Relaxed surfaces of Ca5Mg4N6 (C2/m)

Miller indices refer to the conventional cell with roughly a = 6.3 Å, b = 11.0 Å, c = 6.3 Å, beta = 90.5°. A slab's termination, or an adsorbate's site, needn't be the most stable one. Unless it was free, the lattice is the bulk crystal's, which may come from another functional.

A (001) slab (10 Ca, 8 Mg and 12 N atoms), relaxed in r2SCAN:
30
Lattice="6.3432 0 0 -3.1187 5.5236 0 0 0 25.5132" pbc="T T F"
Ca 1.067 1.827 7.155
Mg 4.225 3.649 7.594
Mg 1.1 5.474 7.594
N 5.193 1.804 8.099
N -0.982 5.409 8.099
N 2.173 3.723 8.151
Ca 0.049 0.083 9.667
Ca 3.153 1.753 9.676
Ca -0.024 3.607 9.676
N 1.007 1.725 11.229
N 4.168 0.164 11.318
N -1.906 3.71 11.318
Ca 2.184 3.74 11.833
Mg 5.262 1.863 11.864
Mg -0.965 5.498 11.864
Mg 4.229 0.094 13.649
Mg -1.998 3.729 13.649
Ca 1.081 1.851 13.68
N 5.171 1.882 14.195
N -0.904 5.428 14.195
N 2.257 3.867 14.284
Ca 3.288 1.984 15.837
Ca 0.111 3.839 15.837
Ca 3.216 5.508 15.847
N 4.247 0.183 17.414
N 1.091 1.869 17.362
N -1.928 3.788 17.414
Mg 2.164 0.118 17.919
Mg -0.961 1.943 17.919
Ca 2.198 3.765 18.359
